Relaxed structures from a DFT study of an O vacancy in a stack of amorphous Al2O3 between Ru(0001) electrodes

They can include metastable forms and reference structures, such as a clean host or a free molecule. Learned potentials proposed many of the starting structures, and made any amorphous part.

A periodic cell (Al56O83Ru75), relaxed in r2SCAN:
214
Lattice="9.7515 0 0 0.3751 9.7442 0 0.039 -0.5959 27.3026" pbc="T T T"
Ru 3.365 0.41 0.034
Ru 8.601 1.699 0.021
Ru 1.462 2.358 0.045
Ru 4.039 2.955 0.029
Ru 9.377 4.266 0.013
Ru 4.799 5.558 0.001
Ru 0.361 6.841 0.037
Ru 2.977 7.555 0.015
Ru 5.981 1.035 0.065
Ru 2.17 4.995 0.054
Ru 5.554 8.204 0.051
Ru 6.348 5.166 2.034
Ru 4.84 -0.043 2.08
Ru 7.48 0.605 2.085
Ru 0.333 1.248 2.073
Ru 2.966 1.919 2.124
Ru 5.584 2.581 2.089
Ru 8.209 3.206 2.052
Ru 1.064 3.847 2.139
Ru 3.711 4.497 2.105
Ru 8.969 5.81 2.086
Ru 1.838 6.47 2.089
Ru 4.454 7.09 2.083
Ru 7.1 7.758 2.059
Ru 9.723 8.405 2.071
Ru 2.581 9.066 2.059
Ru 3.335 0.398 4.223
Ru 5.974 1.062 4.225
Ru 8.601 1.699 4.227
Ru 4.1 2.998 4.232
Ru 6.72 3.651 4.215
Ru 9.333 4.301 4.235
Ru 2.222 4.944 4.237
Ru 4.857 5.599 4.217
Ru 7.465 6.247 4.229
Ru 0.326 6.897 4.229
Ru 2.969 7.568 4.208
Ru 5.596 8.191 4.218
Ru 8.232 8.845 4.225
Ru 1.094 9.492 4.246
Ru 1.474 2.337 4.254
Ru 4.835 -0.033 6.329
Ru 1.833 6.478 6.34
Ru 7.466 0.619 6.358
Ru 0.333 1.262 6.401
Ru 2.979 1.911 6.405
Ru 5.621 2.554 6.359
Ru 8.229 3.216 6.376
Ru 1.079 3.864 6.389
Ru 3.721 4.521 6.367
Ru 6.347 5.154 6.354
Ru 8.977 5.811 6.374
Ru 4.468 7.102 6.375
Ru 7.089 7.748 6.385
Ru 9.72 8.409 6.401
Ru 2.594 9.069 6.383
Ru 3.354 0.386 8.444
Ru 5.938 1.023 8.429
Ru 4.112 3.029 8.412
Ru 6.7 3.625 8.421
Ru 2.247 4.97 8.424
Ru 4.843 5.641 8.417
Ru 7.49 6.253 8.443
Ru 2.94 7.507 8.414
Ru 5.57 8.194 8.438
Ru 8.283 8.846 8.443
Ru 8.637 1.675 8.476
Ru 1.493 2.318 8.457
Ru 9.355 4.331 8.463
Ru 0.344 6.902 8.454
Ru 1.084 9.485 8.453
O 4.789 -0.061 9.934
O 6.232 3.367 10.317
Al 9.548 2.402 10.727
Al 2.704 4.024 10.669
Al 7.843 7.153 10.802
O 1.598 2.531 11.012
O 8.939 4.112 11.126
Al 7.137 4.388 11.359
O 7.29 8.753 11.35
Al 5.217 -0.085 11.648
O 6.591 6.079 11.66
O 4.008 3.642 11.896
O 1.879 5.032 11.982
Al 7.801 0.335 12.12
O 9.149 1.48 12.22
Al 9.909 5.125 12.207
O 9.083 6.695 12.182
O 3.908 1.035 12.431
O 6.292 1.173 12.367
Al 2.316 1.771 12.418
Al 5.317 2.652 12.746
O 4.94 8.428 12.782
O 6.912 3.606 12.937
Al 5.677 6.807 13.008
O 1.627 0.312 13.175
Al 3.115 4.537 13.253
O 8.911 9.134 13.436
O 4.254 5.938 13.49
Al 3.672 9.437 13.677
O 2.336 2.884 13.763
O 9.468 4.423 13.817
Al 8.722 7.452 13.779
Al 9.743 0.591 13.913
O 7.014 7.121 14.243
Al 8.072 3.346 14.271
O 4.82 3.211 14.41
O 2.345 5.181 14.781
O 8.544 1.691 14.877
O 9.996 6.938 14.923
O 3.249 8.169 14.944
O 3.686 0.725 15.179
Al 3.31 2.492 15.23
Al 0.64 5.167 15.169
Al 3.595 6.395 15.197
O 0.499 -0.132 15.525
O 7.283 4.086 15.656
Al 5.495 4.163 15.918
O 5.218 5.96 15.861
Al 6.613 7.315 16.015
Al 1.176 7.917 16.107
Al 7.756 0.719 16.359
O 1.862 2.323 16.397
O 7.921 8.673 16.381
Al 3.833 9.196 16.37
O 3.943 3.535 16.624
O 9.733 4.704 16.641
Al 0.878 0.987 16.835
O 6.276 1.49 16.766
O 2.525 6.8 16.751
O 5.286 8.361 16.892
Al 8.093 4.62 17.209
O 7.501 6.38 17.354
O 2.108 -0.182 17.566
O 9.055 1.24 17.66
O 0.43 8.045 17.72
Al 2.663 3.076 17.81
O 6.147 4.002 17.844
Al 5.642 2.268 18.138
Al 8.497 7.699 18.132
Al 2.947 6.255 18.349
O 3.909 1.957 18.64
O 4.69 6.358 18.617
Al 5.626 7.873 18.561
O 2.522 4.63 18.805
O 8.613 3.959 18.856
O 1.223 2.546 18.976
O 7.2 8.594 19.012
Al 1.521 8.771 18.985
Al 9.193 2.262 19.187
Al 5.582 4.989 19.202
O 6.609 1.675 19.593
O 2.517 7.432 19.569
O 4.886 8.918 19.74
O 9.023 6.813 19.768
Al 1.627 3.863 20.131
O 10.013 9.19 20.128
O 6.723 5.874 20.177
Al 6.113 0.015 20.27
Al 3.412 1.461 20.259
O 4.988 3.842 20.321
Al 8.491 5.153 20.259
O 2.22 0.156 20.448
Al 3.559 8.226 20.813
Al 6.234 2.869 20.941
O 9.399 1.842 21.018
O 2.664 2.862 21.137
Al 8.885 8.081 21.07
O 7.744 3.817 21.204
O 0.509 4.761 21.154
O 4.815 1.026 21.288
Al 0.697 0.386 21.547
O 7.243 -0.424 21.573
O 4.857 7.291 21.795
Al 6.285 6.221 21.865
O 7.959 6.774 22.276
O 2.575 8.079 22.305
Al 8.407 2.617 22.364
O 6.487 2.359 22.61
O 9.877 8.811 22.564
Al 2.643 2.728 22.878
Al 0.593 4.801 22.948
O 1.642 1.276 23.005
Al 5.03 0.945 23.067
O 5.953 5.06 23.145
Al 7.935 -0.153 23.341
Al 4.119 7.747 23.4
O 4.205 2.442 23.576
O 9.105 3.768 23.563
O 2.141 4.245 23.573
Al 1.447 7.774 23.645
O 3.776 -0.22 23.709
O 8.665 1.4 23.696
O 0.397 6.351 23.717
Al 5.651 3.456 23.897
O 6.282 0.221 23.986
Al 8.456 6.7 24.002
O 5.634 7.433 24.338
O 2.962 6.763 24.352
Al 2.277 0.41 24.451
O 8.271 8.307 24.649
Al 5.923 5.806 24.904
Al 8.561 2.687 25.007
Al 2.882 5.128 25.037
O 1.511 8.951 24.956
O 4.626 4.601 25.111
O 6.812 3.042 25.152
O 7.648 5.706 25.151
Al 6.546 8.725 25.21
O 2.828 1.35 25.819
Ru 1.134 8.865 27.23
Ru 6.744 3.026 27.275
Ru 7.554 5.676 27.291
Ru 8.282 8.283 27.296
